Relaxed structures from a DFT study of NH3 adsorbed on Mo(110) precovered with 7.1 CO per nm²

They can include metastable forms and reference structures, such as a clean host or a free molecule. Learned potentials proposed many of the starting structures, and made any amorphous part.

A slab (C8H3Mo64NO8), relaxed in rev-vdW-DF2 with the first 32 atoms held:
84
Lattice="10.9074 0 0 -3.6358 10.2836 0 0 0 22.5" pbc="T T F"
Mo 0 0 6
Mo 2.727 0 6
Mo 5.454 0 6
Mo 8.181 0 6
Mo -0.909 2.571 6
Mo 1.818 2.571 6
Mo 4.545 2.571 6
Mo 7.272 2.571 6
Mo -1.818 5.142 6
Mo 0.909 5.142 6
Mo 3.636 5.142 6
Mo 6.363 5.142 6
Mo -2.727 7.713 6
Mo 0 7.713 6
Mo 2.727 7.713 6
Mo 5.454 7.713 6
Mo 0.909 1.285 8.226
Mo 3.636 1.285 8.226
Mo 6.363 1.285 8.226
Mo 9.089 1.285 8.226
Mo 0 3.856 8.226
Mo 2.727 3.856 8.226
Mo 5.454 3.856 8.226
Mo 8.181 3.856 8.226
Mo -0.909 6.427 8.226
Mo 1.818 6.427 8.226
Mo 4.545 6.427 8.226
Mo 7.272 6.427 8.226
Mo -1.818 8.998 8.226
Mo 0.909 8.998 8.226
Mo 3.636 8.998 8.226
Mo 6.363 8.998 8.226
Mo 2.724 0.038 10.425
Mo 1.797 2.588 10.431
Mo 7.291 2.589 10.413
Mo 0.914 5.129 10.439
Mo 3.616 5.159 10.444
Mo 5.451 7.713 10.449
Mo 1.813 10.249 10.445
Mo -3.632 10.279 10.431
Mo 8.195 0.03 10.476
Mo -0.89 2.569 10.472
Mo 4.56 2.573 10.503
Mo -1.787 5.141 10.489
Mo 6.348 5.147 10.47
Mo 0.001 7.713 10.487
Mo 2.747 7.702 10.479
Mo 8.17 7.713 10.474
Mo 9.079 1.228 12.629
Mo 0.884 1.285 12.646
Mo 3.601 1.275 12.591
Mo 5.441 3.84 12.614
Mo 8.176 3.816 12.561
Mo 2.672 3.895 12.646
Mo -0.84 6.319 12.636
Mo -1.82 8.987 12.647
Mo 0.882 9.035 12.601
Mo 1.772 6.395 12.723
Mo 4.604 6.399 12.703
Mo 7.258 6.434 12.672
Mo 3.609 8.894 12.741
Mo 6.325 9.024 12.722
Mo 6.354 1.278 12.774
Mo 0 3.794 12.785
C -2.181 7.597 13.986
C 7.324 2.421 14.132
C 2.807 7.736 14.144
C 5.291 0.405 14.27
C 5.428 5.784 14.445
C 1.447 0.757 14.521
C 3.291 3.44 14.52
O -2.226 6.446 14.531
C 5.601 9.682 14.498
O 2.133 7.003 14.887
N -0.204 3.848 15.037
O 7.787 2.974 15.11
O 4.852 0.06 15.317
H -1.15 3.605 15.363
H 0.033 4.772 15.416
H 0.449 3.173 15.454
O 5.775 5.509 15.53
O 3.554 3.233 15.637
O 5.337 10.003 15.592
O 1.673 0.591 15.653

A slab (C8H3Mo64NO8), relaxed in rev-vdW-DF2 with the first 32 atoms held:
84
Lattice="10.9074 0 0 -3.6358 10.2836 0 0 0 22.5" pbc="T T F"
Mo 0 0 6
Mo 2.727 0 6
Mo 5.454 0 6
Mo 8.181 0 6
Mo -0.909 2.571 6
Mo 1.818 2.571 6
Mo 4.545 2.571 6
Mo 7.272 2.571 6
Mo -1.818 5.142 6
Mo 0.909 5.142 6
Mo 3.636 5.142 6
Mo 6.363 5.142 6
Mo -2.727 7.713 6
Mo 0 7.713 6
Mo 2.727 7.713 6
Mo 5.454 7.713 6
Mo 0.909 1.285 8.226
Mo 3.636 1.285 8.226
Mo 6.363 1.285 8.226
Mo 9.089 1.285 8.226
Mo 0 3.856 8.226
Mo 2.727 3.856 8.226
Mo 5.454 3.856 8.226
Mo 8.181 3.856 8.226
Mo -0.909 6.427 8.226
Mo 1.818 6.427 8.226
Mo 4.545 6.427 8.226
Mo 7.272 6.427 8.226
Mo -1.818 8.998 8.226
Mo 0.909 8.998 8.226
Mo 3.636 8.998 8.226
Mo 6.363 8.998 8.226
Mo 1.779 2.587 10.449
Mo 7.273 2.6 10.433
Mo 8.176 7.695 10.444
Mo 1.814 10.252 10.444
Mo 8.194 0.038 10.456
Mo 4.524 2.528 10.463
Mo -0.904 2.582 10.462
Mo -1.809 5.127 10.461
Mo 0.906 5.137 10.452
Mo 6.359 5.133 10.468
Mo 3.641 5.169 10.467
Mo 0.021 7.719 10.469
Mo 2.736 7.72 10.464
Mo 5.455 7.698 10.47
Mo -3.609 10.279 10.454
Mo -0.915 10.28 10.469
Mo 0.846 1.339 12.595
Mo 3.616 1.316 12.586
Mo 9.093 1.255 12.597
Mo 8.211 3.821 12.601
Mo 2.693 3.868 12.647
Mo 4.551 6.435 12.598
Mo 0.919 9.027 12.631
Mo 5.466 3.943 12.714
Mo -0.859 6.417 12.657
Mo 1.821 6.422 12.701
Mo 7.288 6.438 12.667
Mo 3.63 8.917 12.72
Mo -1.75 9.018 12.691
Mo 6.372 8.997 12.686
Mo 6.358 1.298 12.769
Mo -0.037 3.857 12.774
C 6.119 5.188 14.137
C 2.852 7.755 14.143
C 5.258 0.446 14.247
C 7.435 2.276 14.175
C -2.182 10.176 14.251
C 3.282 3.348 14.507
C 5.654 9.64 14.467
C -1.28 6.978 14.564
O 2.286 6.983 14.923
N -0.064 3.752 15.033
O 6.647 5.9 14.976
O 1.192 0.74 15.062
O 7.931 2.729 15.178
O 4.799 0.093 15.285
H 0.484 2.95 15.371
H -1.017 3.637 15.404
H 0.34 4.601 15.445
O 3.493 3.102 15.629
O 5.406 9.954 15.566
O -1.41 7.14 15.71

A slab (C8H3Mo64NO8), relaxed in rev-vdW-DF2 with the first 32 atoms held:
84
Lattice="10.9074 0 0 -3.6358 10.2836 0 0 0 22.5" pbc="T T F"
Mo 0 0 6
Mo 2.727 0 6
Mo 5.454 0 6
Mo 8.181 0 6
Mo -0.909 2.571 6
Mo 1.818 2.571 6
Mo 4.545 2.571 6
Mo 7.272 2.571 6
Mo -1.818 5.142 6
Mo 0.909 5.142 6
Mo 3.636 5.142 6
Mo 6.363 5.142 6
Mo -2.727 7.713 6
Mo 0 7.713 6
Mo 2.727 7.713 6
Mo 5.454 7.713 6
Mo 0.909 1.285 8.226
Mo 3.636 1.285 8.226
Mo 6.363 1.285 8.226
Mo 9.089 1.285 8.226
Mo 0 3.856 8.226
Mo 2.727 3.856 8.226
Mo 5.454 3.856 8.226
Mo 8.181 3.856 8.226
Mo -0.909 6.427 8.226
Mo 1.818 6.427 8.226
Mo 4.545 6.427 8.226
Mo 7.272 6.427 8.226
Mo -1.818 8.998 8.226
Mo 0.909 8.998 8.226
Mo 3.636 8.998 8.226
Mo 6.363 8.998 8.226
Mo 1.779 2.587 10.45
Mo 7.272 2.6 10.434
Mo 8.177 7.695 10.443
Mo 1.814 10.252 10.445
Mo 8.194 0.037 10.456
Mo 4.524 2.527 10.464
Mo -0.904 2.582 10.462
Mo -1.811 5.126 10.461
Mo 0.905 5.136 10.452
Mo 6.358 5.133 10.468
Mo 3.64 5.17 10.467
Mo 0.02 7.718 10.47
Mo 2.736 7.72 10.464
Mo 5.455 7.697 10.471
Mo -3.609 10.279 10.453
Mo -0.915 10.279 10.469
Mo 0.844 1.336 12.597
Mo 3.615 1.314 12.586
Mo 9.093 1.253 12.596
Mo 8.206 3.818 12.601
Mo 2.691 3.865 12.647
Mo 4.55 6.432 12.6
Mo 0.917 9.026 12.631
Mo 5.463 3.943 12.714
Mo -0.86 6.417 12.657
Mo 1.82 6.419 12.7
Mo 7.287 6.436 12.669
Mo 3.629 8.914 12.72
Mo -1.752 9.016 12.691
Mo 6.371 8.994 12.686
Mo 6.357 1.294 12.768
Mo -0.042 3.857 12.773
C 6.135 5.176 14.138
C 2.847 7.754 14.142
C 5.256 0.445 14.247
C 7.449 2.251 14.182
C -2.199 10.169 14.25
C 3.257 3.315 14.505
C 5.642 9.608 14.473
C -1.254 6.985 14.567
O 2.28 6.983 14.922
N -0.071 3.752 15.032
O 6.675 5.896 14.965
O 1.172 0.737 15.057
O 7.933 2.685 15.196
O 4.794 0.088 15.282
H 0.486 2.956 15.369
H -1.023 3.628 15.404
H 0.325 4.605 15.444
O 3.454 3.054 15.627
O 5.39 9.907 15.575
O -1.372 7.151 15.713

A slab (C8H3Mo64NO8), relaxed in rev-vdW-DF2 with the first 32 atoms held:
84
Lattice="10.9074 0 0 -3.6358 10.2836 0 0 0 22.5" pbc="T T F"
Mo 0 0 6
Mo 2.727 0 6
Mo 5.454 0 6
Mo 8.181 0 6
Mo -0.909 2.571 6
Mo 1.818 2.571 6
Mo 4.545 2.571 6
Mo 7.272 2.571 6
Mo -1.818 5.142 6
Mo 0.909 5.142 6
Mo 3.636 5.142 6
Mo 6.363 5.142 6
Mo -2.727 7.713 6
Mo 0 7.713 6
Mo 2.727 7.713 6
Mo 5.454 7.713 6
Mo 0.909 1.285 8.226
Mo 3.636 1.285 8.226
Mo 6.363 1.285 8.226
Mo 9.089 1.285 8.226
Mo 0 3.856 8.226
Mo 2.727 3.856 8.226
Mo 5.454 3.856 8.226
Mo 8.181 3.856 8.226
Mo -0.909 6.427 8.226
Mo 1.818 6.427 8.226
Mo 4.545 6.427 8.226
Mo 7.272 6.427 8.226
Mo -1.818 8.998 8.226
Mo 0.909 8.998 8.226
Mo 3.636 8.998 8.226
Mo 6.363 8.998 8.226
Mo 10.905 0.004 10.402
Mo 1.79 2.594 10.424
Mo 7.277 2.595 10.439
Mo 1.814 10.253 10.444
Mo 8.192 0.035 10.458
Mo 4.528 2.528 10.463
Mo -0.896 2.571 10.469
Mo -1.81 5.121 10.471
Mo 0.906 5.135 10.458
Mo 6.364 5.145 10.471
Mo 3.638 5.171 10.472
Mo -2.72 7.718 10.479
Mo 0.028 7.708 10.46
Mo 2.735 7.715 10.47
Mo 5.448 7.696 10.473
Mo -0.93 10.28 10.477
Mo 9.106 1.239 12.619
Mo 0.859 1.285 12.637
Mo 3.6 1.313 12.589
Mo 8.219 3.818 12.603
Mo -0.865 6.445 12.647
Mo 4.548 6.433 12.612
Mo -1.797 9.015 12.608
Mo 0.901 9.031 12.609
Mo 2.697 3.88 12.651
Mo 5.46 3.938 12.698
Mo 1.822 6.42 12.722
Mo 7.283 6.423 12.683
Mo 3.623 8.924 12.738
Mo 6.342 8.991 12.65
Mo 6.361 1.285 12.763
Mo -0.028 3.843 12.781
C 6.219 5.088 14.144
C 5.232 0.431 14.22
C 7.498 2.165 14.188
C 2.894 7.725 14.155
C 1.333 0.777 14.538
C 3.317 3.443 14.527
C -1.342 7.232 14.451
C 6.244 8.833 14.683
O 2.315 6.952 14.929
N -0.127 3.865 15.04
O 6.78 5.767 14.99
O 4.749 0.06 15.244
O 7.993 2.544 15.218
H 0.629 3.293 15.434
H -1.015 3.495 15.405
H -0.005 4.819 15.4
O -1.534 7.615 15.541
O 1.545 0.577 15.667
O 3.535 3.237 15.656
O 6.206 8.77 15.835
